Relaxed point defects in BaIn2O4 (P21/c)

Each is one defect in a periodic cell, named by the atoms that it adds and removes. Nearby atoms may have rearranged, and its site needn't be the most stable one. Unless it was free, the lattice is the bulk crystal's, which may come from another functional.

One interstitial Na atom (Ba16In32NaO64, charge +1), loosely relaxed in r2SCAN:
113
Lattice="0 -11.6933 0 10.424 -5.8466 -0.0108 -4.9532 0 13.6054" pbc="T T T"
O 6.516 -15.031 0.239
O 6.573 -9.156 0.336
In 5.669 -7.088 0.517
O 9.137 -16.444 0.703
In 5.545 -13.153 0.774
Ba 9.341 -13.246 0.835
O 9.289 -10.558 0.754
O 4.089 -5.452 0.81
Ba 9.383 -7.397 0.868
In 2.53 -13.118 0.971
O 4.083 -11.273 1.008
In 2.504 -7.329 1.019
O 1.291 -9.048 1.558
O 1.428 -3.145 1.566
O 1.375 -11.783 2.092
Na 5.116 -9.107 2.109
O 1.553 -5.866 2.117
O 6.62 -13.001 2.513
In -0.19 -10.327 2.506
O 6.323 -7.044 2.456
O 3.911 -14.026 2.576
Ba 7.275 -10.527 2.602
In 0.041 -4.439 2.58
Ba 6.817 -4.409 2.592
In 3.039 -4.325 2.599
In 2.754 -10.265 2.766
O 3.439 -8.152 2.944
O 9.147 -14.579 3.193
O 9.186 -8.754 3.241
O 9.058 -5.827 3.555
O -1.116 -5.848 3.661
In 4.957 -13.13 4.204
O 4.005 -11.154 4.224
Ba 1.041 -7.418 4.225
In 7.907 -7.423 4.235
O 4.096 -5.194 4.218
In 8.041 -13.26 4.33
In 4.815 -7.225 4.285
O 1.409 -4.078 4.307
Ba 0.966 -1.488 4.267
O 1.249 -10.087 4.405
O 6.283 -8.881 4.422
O 6.464 -14.664 4.751
O 6.581 -11.919 5.168
O 6.486 -6.175 5.267
In 5.46 -10.219 5.806
O 3.918 -14.307 5.932
Ba -1.331 -10.348 5.949
In 5.462 -4.386 5.88
O 3.897 -8.47 5.997
Ba -1.233 -4.409 6.01
In 2.436 -10.261 6.119
O -1.279 -7.674 6.137
In 2.45 -4.412 6.052
O -1.291 -1.74 6.064
O 1.422 -6.273 6.525
O 1.453 -12.128 6.599
O 4.069 -11.277 7.058
O 4.027 -5.426 7.063
O 6.731 -15.783 7.549
In 3.06 -13.143 7.542
O 6.78 -9.909 7.453
Ba 6.783 -13.107 7.64
In 3.014 -7.262 7.581
O 1.586 -9.082 7.737
Ba 6.794 -7.26 7.712
O 1.578 -3.232 7.676
In 0.017 -13.146 7.77
In 0.026 -7.328 7.778
O -1.082 -11.442 8.413
O -1.067 -5.618 8.399
O -0.984 -2.89 8.87
O -0.963 -8.715 8.976
O 4.082 -13.392 9.314
O 4.119 -7.571 9.303
In -2.533 -4.334 9.319
Ba 4.454 -16.02 9.388
In -2.527 -10.159 9.351
Ba 4.448 -10.193 9.391
O 1.456 -6.392 9.35
In 0.535 -4.407 9.409
O 1.356 -12.237 9.474
In 0.526 -10.241 9.466
O 6.71 -11.759 9.974
O 6.725 -5.896 10.021
O -3.7 -8.825 10.42
O -3.702 -2.989 10.387
In 2.536 -7.332 10.929
In 2.498 -13.155 10.998
Ba -1.428 -13.073 10.979
O 1.586 -3.446 11.002
In 5.554 -13.094 11.074
O 1.605 -9.307 11.057
Ba -1.432 -7.255 11.093
In 5.563 -7.259 11.08
O -1.114 -4.617 11.091
O -1.105 -10.445 11.191
O 4.012 -11.64 11.54
O 4.026 -5.79 11.495
O 4.097 -14.367 12.028
O 4.104 -8.517 12.043
O 1.415 -6.063 12.49
In 2.978 -4.373 12.614
Ba -3.805 -10.207 12.736
In 3.016 -10.211 12.684
Ba -3.75 -4.354 12.749
O 1.459 -11.946 12.792
In -0.045 -4.226 12.795
In 0.012 -10.191 12.896
O -3.671 -7.032 12.887
O -3.701 -1.169 12.887
O -0.998 -2.374 13.325
O -0.919 -8.312 13.556
